Relaxed structures: Fm-3m K2Se(110) on P-4m2 Ga2AsP(112) [zincblende (110)]

3 cells of K2Se(110) on 3 of Ga2AsP(112), with [1-1-2] along [20-1]; the film is strained by +2.7% and +2.5% in the plane and −1.9% along its normal. The learned potential PET-MAD placed the film on the substrate, for up to three pairs of terminations. DFT then relaxed up to 6 Å on each side of the interface, with the rest of the substrate held and the rest of the film rigid, and the same atoms of each slab alone.

The interface (36 As, 72 Ga, 42 K, 36 P and 21 Se atoms), relaxed in r2SCAN+rVV10:
207
Lattice="5.5327 7.8446 0 -11.0655 7.8446 0 0 0 53.76" pbc="T T F"
As -8.109 5.832 6.692
As -2.576 5.832 6.692
As 2.957 5.832 6.692
P -8.148 9.689 6.814
P -2.615 9.689 6.814
P 2.917 9.689 6.814
Ga -3.711 3.817 7.368
Ga 1.821 3.817 7.368
Ga -9.33 7.78 7.404
Ga -3.797 7.78 7.404
Ga 1.735 7.78 7.404
Ga -3.711 11.661 7.368
Ga -1.369 1.84 8.833
Ga -6.902 9.684 8.833
Ga -1.369 9.684 8.833
As -0.007 3.853 8.923
Ga -6.939 5.849 8.87
Ga -1.406 5.849 8.87
Ga 4.126 5.849 8.87
As -5.54 11.698 8.923
As -0.007 11.697 8.923
P -5.535 7.756 8.962
P -0.003 7.756 8.962
P -5.535 15.601 8.962
Ga -4.145 3.877 10.929
Ga 1.387 3.877 10.929
P -2.746 5.8 10.87
P 2.787 5.8 10.87
Ga -9.654 7.736 10.883
Ga -4.122 7.736 10.883
Ga 1.411 7.736 10.883
As -8.27 9.735 10.877
As -2.737 9.735 10.877
As 2.796 9.735 10.877
Ga -4.145 11.722 10.929
P -2.746 13.644 10.87
P 0 3.842 12.848
Ga -6.916 5.769 12.814
Ga -1.383 5.769 12.814
As -5.533 7.764 12.848
As 0 7.764 12.848
P -5.533 11.687 12.848
P 0 11.687 12.848
Ga -6.916 13.613 12.814
As -5.533 15.609 12.848
Ga -1.383 1.915 12.883
Ga -6.916 9.76 12.883
Ga -1.383 9.76 12.883
Ga -4.15 3.817 14.775
Ga 1.383 3.817 14.775
As -2.766 5.813 14.809
As 2.766 5.813 14.809
Ga -9.682 7.809 14.844
Ga -4.15 7.809 14.844
Ga 1.383 7.809 14.844
P -8.299 9.735 14.809
P -2.766 9.735 14.809
P 2.766 9.735 14.809
Ga -4.15 11.662 14.775
As -2.766 13.658 14.809
Ga -1.383 1.866 16.736
Ga -6.916 9.711 16.736
Ga -1.383 9.711 16.736
As 0 3.862 16.77
Ga -6.916 5.858 16.805
Ga -1.383 5.858 16.805
P -5.533 7.784 16.77
P 0 7.784 16.77
As -5.533 11.707 16.77
As 0 11.707 16.77
Ga -6.916 13.702 16.805
P -5.533 15.629 16.77
P -2.766 5.833 18.732
P 2.766 5.833 18.732
Ga -9.682 7.76 18.697
Ga -4.15 7.76 18.697
Ga 1.383 7.76 18.697
As -8.299 9.755 18.732
As -2.766 9.755 18.732
As 2.766 9.755 18.732
P -2.766 13.678 18.732
Ga -4.15 3.907 18.766
Ga 1.383 3.907 18.766
Ga -4.15 11.751 18.766
Ga -1.383 1.956 20.727
P 0 3.882 20.693
Ga -6.916 5.809 20.658
Ga -1.383 5.809 20.658
As -5.533 7.804 20.693
As 0 7.804 20.693
Ga -6.916 9.8 20.727
Ga -1.383 9.8 20.727
P -5.533 11.727 20.693
P 0 11.727 20.693
Ga -6.916 13.653 20.658
As -5.533 15.649 20.693
Ga -4.15 3.858 22.619
Ga 1.383 3.858 22.619
Ga -4.15 11.702 22.619
As -2.766 5.853 22.654
As 2.766 5.853 22.654
Ga -9.682 7.849 22.688
Ga -4.15 7.849 22.688
Ga 1.383 7.849 22.688
P -8.299 9.776 22.654
P -2.766 9.776 22.654
P 2.766 9.776 22.654
As -2.766 13.698 22.654
Ga -1.369 9.72 24.539
Ga -1.392 1.876 24.611
As 0.02 3.865 24.646
Ga -6.868 5.896 24.596
Ga -1.358 5.866 24.606
Ga 4.157 5.894 24.643
P -11.035 7.823 24.642
P 0.018 7.798 24.64
P -5.56 7.86 24.578
Ga -6.963 9.782 24.64
As -5.519 11.743 24.62
As 0.014 11.713 24.6
P -2.879 5.87 26.447
P -8.255 5.899 26.508
Ga -4.259 7.814 26.539
As -2.808 9.772 26.507
Ga -4.106 3.844 26.582
P 2.722 5.819 26.595
Ga -9.639 7.837 26.594
Ga 1.366 7.772 26.628
Ga -4.101 11.835 26.605
Ga 1.314 3.862 26.737
As 2.814 9.706 26.667
As -8.228 9.818 26.754
Ga -1.166 5.827 27.969
Ga -0.963 9.773 28
Ga -6.48 13.69 27.999
Ga -6.527 5.83 28.065
P -5.382 3.881 28.581
P -5.23 11.862 28.643
Ga -1.351 1.786 28.736
P -0.121 3.883 28.654
As -10.812 7.789 28.713
As -5.354 7.817 28.699
Ga -6.647 9.978 28.71
As 0.058 7.729 28.788
Se 2.973 9.108 30.799
K -2.606 4.495 30.898
K 1.432 5.164 30.998
K -8.058 7.364 31.046
Se -7.344 10.536 31.053
K -6.148 14.06 31.346
K -4.349 8.859 31.467
K -0.192 10.566 31.501
Se -5.315 5.837 31.913
K -1.339 1.456 33.772
Se -0.387 4.627 33.807
K -8.944 10.208 33.828
K 0.356 7.766 33.928
Se -2.348 9.683 33.919
K -5.162 11.552 33.862
Se -4.388 14.846 33.902
K -3.199 6.435 34.108
K -1.69 12.948 34.18
K -2.405 3.822 36.552
K 1.328 5.147 36.552
Se -5.147 5.79 36.554
K -7.893 7.762 36.552
Se 2.23 8.405 36.554
K -4.25 9.051 36.552
K -0.516 10.377 36.552
Se -6.991 11.02 36.554
K -6.094 14.281 36.552
K -1.438 1.225 39.2
Se -0.537 4.483 39.202
K -7.016 5.129 39.199
K -3.283 6.454 39.2
Se -9.758 7.098 39.202
K 0.361 7.744 39.199
Se -2.381 9.712 39.202
K -8.86 10.359 39.199
K -5.127 11.684 39.2
K -2.405 3.822 41.847
K 1.328 5.147 41.847
Se -5.147 5.79 41.849
K -7.893 7.762 41.847
Se 2.23 8.405 41.849
K -4.25 9.051 41.847
K -0.516 10.377 41.847
Se -6.991 11.02 41.849
K -6.094 14.281 41.847
K -1.419 1.232 44.437
K -7.036 5.121 44.43
K -3.264 6.461 44.437
K 0.34 7.736 44.43
K -8.881 10.351 44.43
K -5.108 11.691 44.437
Se -0.543 4.484 44.57
Se -9.764 7.099 44.57
Se -2.387 9.714 44.57
Se -5.156 5.787 46.937
Se 2.221 8.401 46.937
Se -7 11.016 46.937
K -2.57 3.763 47.074
K 1.477 5.204 47.081
K -7.745 7.819 47.081
K -4.414 8.992 47.074
K -0.367 10.433 47.081
K -6.258 14.222 47.074

The strained slab of Fm-3m K2Se(110) alone (42 K and 21 Se atoms), relaxed in r2SCAN+rVV10:
63
Lattice="5.5327 7.8446 0 -11.0655 7.8446 0 0 0 28.8" pbc="T T F"
K -2.581 3.768 6.537
K 1.46 5.224 6.521
K -7.76 7.833 6.541
K -4.427 9.005 6.523
K -0.378 10.448 6.53
K -6.272 14.229 6.546
Se -5.172 5.799 6.666
Se 2.206 8.42 6.674
Se -7.026 11.035 6.674
Se -0.558 4.49 9.043
Se -9.777 7.106 9.045
Se -2.401 9.717 9.039
K -1.427 1.244 9.167
K -7.058 5.114 9.167
K -3.268 6.473 9.161
K 0.316 7.732 9.172
K -8.91 10.356 9.175
K -5.121 11.7 9.163
K -2.423 3.827 11.749
K 1.31 5.152 11.749
K -7.911 7.767 11.749
K -4.268 9.057 11.749
K -0.534 10.382 11.749
K -6.112 14.286 11.749
Se -5.165 5.795 11.752
Se 2.212 8.41 11.752
Se -7.009 11.025 11.752
K -1.456 1.23 14.397
Se -0.555 4.488 14.399
K -7.034 5.134 14.397
K -3.3 6.46 14.397
Se -9.776 7.103 14.399
K 0.343 7.749 14.397
Se -2.399 9.718 14.399
K -8.878 10.364 14.397
K -5.145 11.689 14.397
K -2.423 3.827 17.044
K 1.31 5.152 17.044
Se -5.165 5.795 17.047
K -7.911 7.767 17.044
Se 2.212 8.41 17.047
K -4.268 9.057 17.044
K -0.534 10.382 17.044
Se -7.009 11.025 17.047
K -6.112 14.286 17.044
K -1.437 1.237 19.634
K -7.054 5.126 19.627
K -3.282 6.466 19.634
K 0.322 7.741 19.627
K -8.899 10.356 19.627
K -5.126 11.696 19.634
Se -0.561 4.489 19.768
Se -9.782 7.104 19.768
Se -2.405 9.719 19.768
Se -5.173 5.792 22.135
Se 2.204 8.407 22.135
Se -7.018 11.022 22.135
K -2.588 3.768 22.271
K 1.459 5.209 22.279
K -7.762 7.824 22.279
K -4.432 8.998 22.271
K -0.385 10.439 22.279
K -6.276 14.227 22.271
